Relaxed crystal structures

Nb4Si (P4/nmm), relaxed in r2SCAN:
{"group": "P4/nmm", "origin": 2, "cell": {"a": 3.38, "c": 14.937}, "sites": [["Nb", "2c", 0.25, 0.25, 0.0509], ["Nb", "2c", 0.25, 0.25, 0.2346], ["Nb", "2c", 0.25, 0.25, 0.4458], ["Nb", "2c", 0.25, 0.25, 0.6621], ["Si", "2c", 0.25, 0.25, 0.8562]]}

Nb4Si (P4/nbm), relaxed in r2SCAN:
{"group": "P4/nbm", "origin": 1, "cell": {"a": 6.603, "c": 19.707}, "sites": [["Si", "2a", 0, 0, 0], ["Nb", "8m", 0.1685, 0.6685, 0.0611], ["Nb", "4g", 0, 0, 0.151], ["Si", "8m", 0.3756, 0.8756, 0.151], ["Nb", "8m", 0.1879, 0.6879, 0.2404], ["Nb", "4g", 0, 0, 0.3272], ["Nb", "4h", 0, 0.5, 0.3402], ["Nb", "8m", 0.2434, 0.7434, 0.4153], ["Nb", "2b", 0, 0, 0.5], ["Nb", "2d", 0, 0.5, 0.5]]}

Nb4Si (P4/nbm), relaxed in r2SCAN:
{"group": "P4/nbm", "origin": 1, "cell": {"a": 6.563, "c": 27.864}, "sites": [["Si", "2a", 0, 0, 0], ["Nb", "8m", 0.1661, 0.6661, 0.0433], ["Nb", "4g", 0, 0, 0.1066], ["Si", "8m", 0.371, 0.871, 0.1071], ["Nb", "8m", 0.166, 0.666, 0.1709], ["Si", "4g", 0, 0, 0.2143], ["Nb", "8m", 0.3149, 0.8149, 0.2566], ["Nb", "4g", 0, 0, 0.3181], ["Nb", "4h", 0, 0.5, 0.3255], ["Nb", "8m", 0.2547, 0.7547, 0.3811], ["Nb", "4g", 0, 0, 0.4397], ["Nb", "4h", 0, 0.5, 0.4399], ["Nb", "4f", 0.25, 0.25, 0.5]]}

Nb4Si (P4bm), relaxed in r2SCAN:
{"group": "P4bm", "cell": {"a": 6.584, "c": 31.647}, "sites": [["Si", "2a", 0, 0, 0], ["Nb", "4c", 0.1663, 0.6663, 0.0382], ["Nb", "2a", 0, 0, 0.0933], ["Si", "4c", 0.3715, 0.8715, 0.0942], ["Nb", "4c", 0.1667, 0.6667, 0.1501], ["Si", "2a", 0, 0, 0.1888], ["Nb", "4c", 0.3314, 0.8314, 0.2245], ["Nb", "2a", 0, 0, 0.2771], ["Si", "2b", 0.5, 0, 0.2891], ["Nb", "4c", 0.2539, 0.7539, 0.3291], ["Nb", "2a", 0, 0, 0.3807], ["Nb", "2b", 0.5, 0, 0.381], ["Nb", "4c", 0.2521, 0.7521, 0.4327], ["Nb", "2a", 0, 0, 0.4851], ["Nb", "2b", 0.5, 0, 0.4863], ["Nb", "4c", 0.2504, 0.7504, 0.5377], ["Nb", "2a", 0, 0, 0.5906], ["Nb", "2b", 0.5, 0, 0.5893], ["Nb", "4c", 0.2527, 0.7527, 0.6429], ["Nb", "2a", 0, 0, 0.6945], ["Nb", "2b", 0.5, 0, 0.6947], ["Nb", "4c", 0.255, 0.755, 0.7462], ["Si", "2b", 0.5, 0, 0.7868], ["Nb", "2a", 0, 0, 0.7985], ["Nb", "4c", 0.325, 0.825, 0.8511], ["Nb", "2a", 0, 0, 0.9058], ["Si", "4c", 0.1259, 0.6259, 0.906], ["Nb", "4c", 0.3317, 0.8317, 0.9618]]}

Nb4Si (P4bm), no spin, relaxed in r2SCAN:
{"group": "P4bm", "cell": {"a": 6.582, "c": 31.653}, "sites": [["Si", "2a", 0, 0, 0], ["Nb", "4c", 0.1659, 0.6659, 0.0382], ["Nb", "2a", 0, 0, 0.0934], ["Si", "4c", 0.371, 0.871, 0.0941], ["Nb", "4c", 0.166, 0.666, 0.1501], ["Si", "2a", 0, 0, 0.1882], ["Nb", "4c", 0.3155, 0.8155, 0.2251], ["Nb", "2a", 0, 0, 0.2794], ["Nb", "2b", 0.5, 0, 0.2857], ["Nb", "4c", 0.2534, 0.7534, 0.3351], ["Nb", "2a", 0, 0, 0.3854], ["Nb", "2b", 0.5, 0, 0.3861], ["Nb", "4c", 0.25, 0.75, 0.4379], ["Nb", "2a", 0, 0, 0.4892], ["Si", "2b", 0.5, 0, 0.4895], ["Nb", "4c", 0.2495, 0.7495, 0.537], ["Si", "2a", 0, 0, 0.585], ["Nb", "2b", 0.5, 0, 0.5853], ["Nb", "4c", 0.2494, 0.7494, 0.6362], ["Nb", "2a", 0, 0, 0.6873], ["Nb", "2b", 0.5, 0, 0.6886], ["Nb", "4c", 0.2559, 0.7559, 0.7395], ["Nb", "2b", 0.5, 0, 0.7874], ["Nb", "2a", 0, 0, 0.7959], ["Nb", "4c", 0.3124, 0.8124, 0.8499], ["Nb", "2a", 0, 0, 0.9059], ["Si", "4c", 0.1245, 0.6245, 0.9058], ["Nb", "4c", 0.3316, 0.8316, 0.9619]]}

Nb4Si (Cmcm), relaxed in r2SCAN:
{"group": "Cmcm", "cell": {"a": 3.491, "b": 9.954, "c": 10.067}, "sites": [["Nb", "4a", 0, 0, 0], ["Nb", "8f", 0, 0.303, 0.0982], ["Nb", "4c", 0, 0.6197, 0.25], ["Si", "4c", 0, 0.9166, 0.25]]}

Nb4Si (C2/m), relaxed in r2SCAN:
{"group": "C2/m", "cell": {"a": 9.25, "b": 9.248, "c": 32.135, "beta": 94.11}, "sites": [["Nb", "4g", 0, 0.1633, 0], ["Nb", "4i", 0.3369, 0, 0], ["Si", "8j", 0.26, 0.25, 0.0403], ["Nb", "8j", 0.5188, 0.1676, 0.0756], ["Nb", "4i", 0.1865, 0, 0.0756], ["Nb", "4i", 0.8513, 0, 0.0756], ["Nb", "8j", 0.2827, 0.2501, 0.1312], ["Si", "8j", 0.5327, 0.3713, 0.1312], ["Si", "4i", 0.404, 0, 0.1312], ["Si", "4i", 0.6614, 0, 0.1312], ["Nb", "8j", 0.5465, 0.1662, 0.1869], ["Nb", "4i", 0.2125, 0, 0.187], ["Nb", "4i", 0.8807, 0, 0.1869], ["Si", "8j", 0.3059, 0.2501, 0.2247], ["Nb", "8j", 0.5652, 0.3145, 0.2619], ["Nb", "4i", 0.3801, 0, 0.2617], ["Nb", "4i", 0.7509, 0, 0.2619], ["Nb", "8j", 0.3284, 0.2499, 0.3152], ["Nb", "4i", 0.0797, 0, 0.3219], ["Nb", "4i", 0.5798, 0, 0.3219], ["Nb", "8j", 0.5922, 0.2547, 0.37], ["Nb", "4i", 0.3468, 0, 0.3701], ["Nb", "4i", 0.8378, 0, 0.3703], ["Nb", "8j", 0.3556, 0.2501, 0.4218], ["Nb", "4i", 0.1058, 0, 0.4216], ["Nb", "4i", 0.6052, 0, 0.4214], ["Nb", "8j", 0.6185, 0.2508, 0.474], ["Nb", "4i", 0.3698, 0, 0.4743], ["Nb", "4i", 0.8679, 0, 0.4742]]}

Nb4Si (C2/m), relaxed in r2SCAN:
{"group": "C2/m", "cell": {"a": 11.811, "b": 9.374, "c": 24.953, "beta": 83.86}, "sites": [["Nb", "8j", 0.1488, 0.333, 0], ["Si", "4g", 0, 0.1286, 0], ["Si", "4i", 0.4889, 0, 0.0478], ["Nb", "4i", 0.1341, 0, 0.0625], ["Nb", "4i", 0.8382, 0, 0.0625], ["Nb", "8j", 0.9785, 0.2493, 0.0942], ["Si", "8j", 0.2278, 0.2489, 0.0942], ["Nb", "4i", 0.3252, 0, 0.1246], ["Nb", "4i", 0.6206, 0, 0.1235], ["Si", "4i", 0.9678, 0, 0.1422], ["Nb", "8j", 0.1052, 0.1633, 0.1894], ["Nb", "8j", 0.8096, 0.1713, 0.1868], ["Si", "8j", 0.9603, 0.3694, 0.1888], ["Si", "4i", 0.929, 0, 0.2441], ["Nb", "4i", 0.2924, 0, 0.2427], ["Nb", "4i", 0.6064, 0, 0.2413], ["Nb", "8j", 0.9446, 0.2584, 0.2866], ["Nb", "8j", 0.1954, 0.2548, 0.2934], ["Nb", "4i", 0.7825, 0, 0.3386], ["Nb", "4i", 0.0414, 0, 0.3279], ["Nb", "4i", 0.5254, 0, 0.3465], ["Nb", "4i", 0.2779, 0, 0.35], ["Nb", "8j", 0.1001, 0.2503, 0.3942], ["Nb", "8j", 0.3519, 0.26, 0.3947], ["Nb", "4i", 0.9257, 0, 0.4464], ["Nb", "4i", 0.1735, 0, 0.4477], ["Nb", "4i", 0.4256, 0, 0.4474], ["Nb", "4i", 0.6755, 0, 0.4478], ["Nb", "4f", 0.25, 0.25, 0.5], ["Nb", "4h", 0, 0.2474, 0.5]]}

Nb4Si (P42/mmc), relaxed in r2SCAN:
{"group": "P4_2/mmc", "cell": {"a": 5.139, "c": 25.618}, "sites": [["Nb", "2c", 0, 0.5, 0], ["Si", "4i", 0, 0.5, 0.2012], ["Si", "4i", 0, 0.5, 0.3985], ["Nb", "4g", 0, 0, 0.051], ["Nb", "4g", 0, 0, 0.1503], ["Nb", "2e", 0, 0, 0.25], ["Nb", "4k", 0.2505, 0.5, 0.5], ["Nb", "8p", 0.5, 0.2528, 0.2011], ["Nb", "8p", 0.5, 0.2485, 0.3976]]}

Nb4Si (R-3c), no spin, relaxed in r2SCAN:
{"group": "R-3c", "cell": {"a": 7.266, "c": 44.339}, "sites": [["Nb", "6b", 0, 0, 0], ["Si", "12c", 0, 0, 0.0992], ["Si", "12c", 0, 0, 0.2], ["Nb", "18e", 0.2562, 0, 0.25], ["Nb", "36f", 0.2521, -0.0023, 0.0506], ["Nb", "36f", 0.2463, 0.0051, 0.6491]]}

Nb4Si (R32), no spin, relaxed in r2SCAN:
{"group": "R32", "cell": {"a": 7.264, "c": 44.415}, "sites": [["Si", "6c", 0, 0, 0.0519], ["Si", "6c", 0, 0, 0.1503], ["Si", "6c", 0, 0, 0.2483], ["Nb", "6c", 0, 0, 0.3506], ["Si", "6c", 0, 0, 0.451], ["Nb", "9d", 0.2403, 0, 0], ["Nb", "18f", 0.2526, 0.0014, 0.1995], ["Nb", "18f", 0.2538, -0.0024, 0.4015], ["Nb", "9e", 0.7464, 0, 0.5], ["Nb", "18f", 0.7462, 0.0005, 0.1006], ["Nb", "18f", 0.7558, 0.0087, 0.298]]}

Nb4Si (R-3), no spin, relaxed in r2SCAN:
{"group": "R-3", "cell": {"a": 7.259, "c": 44.413}, "sites": [["Si", "3a", 0, 0, 0], ["Si", "3b", 0, 0, 0.5], ["Si", "6c", 0, 0, 0.1005], ["Si", "6c", 0, 0, 0.1988], ["Si", "6c", 0, 0, 0.2998], ["Nb", "6c", 0, 0, 0.4003], ["Nb", "18f", 0.2464, 0.0037, 0.0495], ["Nb", "18f", 0.2469, 0.0044, 0.2489], ["Nb", "18f", 0.2518, -0.004, 0.451], ["Nb", "18f", 0.2529, -0.0043, 0.6508], ["Nb", "18f", 0.2522, -0.0013, 0.8501]]}

Nb4Si (R-3), relaxed in r2SCAN:
{"group": "R-3", "cell": {"a": 7.259, "c": 44.413}, "sites": [["Si", "3a", 0, 0, 0], ["Si", "3b", 0, 0, 0.5], ["Si", "6c", 0, 0, 0.1005], ["Si", "6c", 0, 0, 0.1987], ["Si", "6c", 0, 0, 0.2998], ["Nb", "6c", 0, 0, 0.4003], ["Nb", "18f", 0.2463, 0.0037, 0.0495], ["Nb", "18f", 0.2468, 0.0044, 0.2489], ["Nb", "18f", 0.2518, -0.004, 0.451], ["Nb", "18f", 0.2529, -0.0042, 0.6508], ["Nb", "18f", 0.2522, -0.0013, 0.8501]]}

Nb3Si (Pm-3n), no spin, relaxed in r2SCAN:
{"group": "Pm-3n", "cell": {"a": 5.098}, "sites": [["Si", "2a", 0, 0, 0], ["Nb", "6c", 0.25, 0, 0.5]]}

Nb4Si (P4/nbm), relaxed in PBEsol:
{"group": "P4/nbm", "origin": 1, "cell": {"a": 6.515, "c": 27.636}, "sites": [["Si", "2a", 0, 0, 0], ["Nb", "8m", 0.1657, 0.6657, 0.0432], ["Nb", "4g", 0, 0, 0.107], ["Si", "8m", 0.3702, 0.8702, 0.1074], ["Nb", "8m", 0.1656, 0.6656, 0.1716], ["Si", "4g", 0, 0, 0.2144], ["Nb", "8m", 0.3141, 0.8141, 0.2573], ["Nb", "4g", 0, 0, 0.3188], ["Nb", "4h", 0, 0.5, 0.3258], ["Nb", "8m", 0.2542, 0.7542, 0.3814], ["Nb", "4g", 0, 0, 0.4399], ["Nb", "4h", 0, 0.5, 0.4401], ["Nb", "4f", 0.25, 0.25, 0.5]]}

Nb4Si (R-3), relaxed in PBEsol:
{"group": "R-3", "cell": {"a": 7.203, "c": 44.074}, "sites": [["Si", "3a", 0, 0, 0], ["Si", "3b", 0, 0, 0.5], ["Si", "6c", 0, 0, 0.1005], ["Si", "6c", 0, 0, 0.1988], ["Si", "6c", 0, 0, 0.2998], ["Nb", "6c", 0, 0, 0.4003], ["Nb", "18f", 0.2466, 0.0039, 0.0496], ["Nb", "18f", 0.2469, 0.0044, 0.249], ["Nb", "18f", 0.252, -0.0033, 0.4509], ["Nb", "18f", 0.2529, -0.0038, 0.6508], ["Nb", "18f", 0.2522, -0.0013, 0.8502]]}

Nb4Si (P21/m), relaxed in r2SCAN:
{"group": "P2_1/m", "cell": {"a": 6.925, "b": 3.434, "c": 29.071, "beta": 94.84}, "sites": [["Nb", "2e", 0.0045, 0.25, 0.0942], ["Nb", "2e", 0.1143, 0.25, 0.6582], ["Nb", "2e", 0.1385, 0.25, 0.9883], ["Nb", "2e", 0.1511, 0.25, 0.4922], ["Nb", "2e", 0.2241, 0.25, 0.381], ["Nb", "2e", 0.2908, 0.25, 0.8866], ["Nb", "2e", 0.3613, 0.25, 0.7755], ["Nb", "2e", 0.4329, 0.25, 0.1453], ["Nb", "2e", 0.5675, 0.25, 0.037], ["Nb", "2e", 0.5724, 0.25, 0.5394], ["Nb", "2e", 0.5869, 0.25, 0.3103], ["Nb", "2e", 0.719, 0.25, 0.9324], ["Nb", "2e", 0.7266, 0.25, 0.7053], ["Nb", "2e", 0.7383, 0.25, 0.4215], ["Nb", "2e", 0.8765, 0.25, 0.8174], ["Nb", "2e", 0.9754, 0.25, 0.2629], ["Si", "2e", 0.3446, 0.25, 0.2317], ["Si", "2e", 0.4843, 0.25, 0.6266], ["Si", "2e", 0.8281, 0.25, 0.1757], ["Si", "2e", 0.9647, 0.25, 0.5709]]}

Nb3Si (Pnma), no spin, relaxed in r2SCAN:
{"group": "Pnma", "cell": {"a": 6.881, "b": 3.459, "c": 11.446}, "sites": [["Si", "4c", 0.4394, 0.25, 0.1795], ["Nb", "4c", 0.0584, 0.25, 0.0997], ["Nb", "4c", 0.6538, 0.25, 0.9799], ["Nb", "4c", 0.7665, 0.25, 0.6993]]}

Nb3Si (Cmcm), no spin, relaxed in r2SCAN:
{"group": "Cmcm", "cell": {"a": 3.461, "b": 9.749, "c": 8.126}, "sites": [["Nb", "8f", 0, 0.142, 0.0521], ["Nb", "4c", 0, 0.4581, 0.25], ["Si", "4c", 0, 0.748, 0.25]]}

Nb4Si (P21/m), relaxed in PBEsol:
{"group": "P2_1/m", "cell": {"a": 6.897, "b": 3.397, "c": 28.804, "beta": 94.97}, "sites": [["Nb", "2e", 0.0023, 0.25, 0.0937], ["Nb", "2e", 0.1169, 0.25, 0.6588], ["Nb", "2e", 0.1391, 0.25, 0.9885], ["Nb", "2e", 0.1511, 0.25, 0.4923], ["Nb", "2e", 0.2223, 0.25, 0.3805], ["Nb", "2e", 0.2932, 0.25, 0.8873], ["Nb", "2e", 0.3622, 0.25, 0.7755], ["Nb", "2e", 0.4314, 0.25, 0.1446], ["Nb", "2e", 0.5665, 0.25, 0.0368], ["Nb", "2e", 0.5739, 0.25, 0.5392], ["Nb", "2e", 0.5855, 0.25, 0.31], ["Nb", "2e", 0.7208, 0.25, 0.9325], ["Nb", "2e", 0.7282, 0.25, 0.7055], ["Nb", "2e", 0.737, 0.25, 0.4218], ["Nb", "2e", 0.8783, 0.25, 0.8184], ["Nb", "2e", 0.9749, 0.25, 0.2628], ["Si", "2e", 0.3433, 0.25, 0.2311], ["Si", "2e", 0.4859, 0.25, 0.6265], ["Si", "2e", 0.8266, 0.25, 0.1755], ["Si", "2e", 0.9661, 0.25, 0.5713]]}
